Relaxed point defects in InMoP3O12 (R-3)

Each is one defect in a periodic cell, named by the atoms that it adds and removes. Nearby atoms may have rearranged, and its site needn't be the most stable one. Unless it was free, the lattice is the bulk crystal's, which may come from another functional.

One interstitial Ag atom (AgIn4Mo4O48P12, net moment 1 μB), relaxed in r2SCAN with the lattice free:
69
Lattice="-4.3049 -7.4681 -0.019 -8.6118 0.0012 -0.0232 17.1817 9.941 -15.0161" pbc="T T T"
O 7.01 5.018 -14.451
O 9.365 6.333 -14.496
Mo 12.859 7.447 -14.492
O 9.285 3.607 -14.409
O 11.295 7.466 -13.461
O 13.646 6.084 -13.406
O 13.664 8.799 -13.436
P 9.762 2.817 -13.156
P 6.109 4.99 -13.168
P 9.788 7.057 -13.197
O 11.273 2.908 -13.123
O 5.451 3.625 -13.142
O 8.973 8.33 -13.108
O 6.892 5.39 -11.958
O 9.794 6.16 -12.001
O 9.024 3.24 -11.927
In 4.264 2.473 -11.773
In 8.574 4.95 -10.73
O 2.934 1.339 -10.579
O 5.921 1.9 -10.582
O 3.936 4.203 -10.598
O 3.858 -0.824 -9.537
O 7.332 3.756 -9.49
O 1.619 4.489 -9.515
P 3.003 0.391 -9.419
P 6.699 2.408 -9.406
P 3.102 4.606 -9.418
O -0.817 -1.367 -9.112
O 1.516 -0.036 -9.106
O -0.807 1.324 -9.124
Mo -0.042 -0.02 -8.058
O 3.431 1.162 -8.123
O 5.806 2.378 -8.117
O 3.568 3.829 -8.139
Mo 4.263 2.462 -7.001
O 0.653 -1.388 -6.92
O -1.586 0.064 -6.942
O 0.789 1.28 -6.937
O 2.704 2.478 -5.953
O 5.028 1.118 -5.936
O 5.037 3.808 -5.947
P -2.479 0.033 -5.654
P 1.118 -2.164 -5.642
O -3.112 -1.314 -5.57
P 1.217 2.051 -5.64
O 2.601 -2.047 -5.545
O 0.362 3.266 -5.522
O 0.285 -1.761 -4.461
O -1.701 0.542 -4.477
O 1.287 1.103 -4.48
In -4.354 -2.508 -4.33
In -0.043 -0.031 -3.287
O -5.574 -3.717 -3.058
O -2.67 -2.948 -3.101
O -4.804 -0.798 -3.133
O -4.753 -5.887 -1.953
P -5.568 -4.615 -1.862
P -1.889 -2.548 -1.892
O -1.231 -1.183 -1.917
O -7.053 -0.466 -1.936
P -5.541 -0.375 -1.903
O -9.425 -3.642 -1.653
O -9.443 -6.357 -1.623
O -7.075 -5.024 -1.599
O -5.064 -1.165 -0.65
Mo -8.638 -5.005 -0.567
O -5.145 -3.892 -0.563
O -2.79 -2.576 -0.608
Ag -0.022 -0.013 -0.001
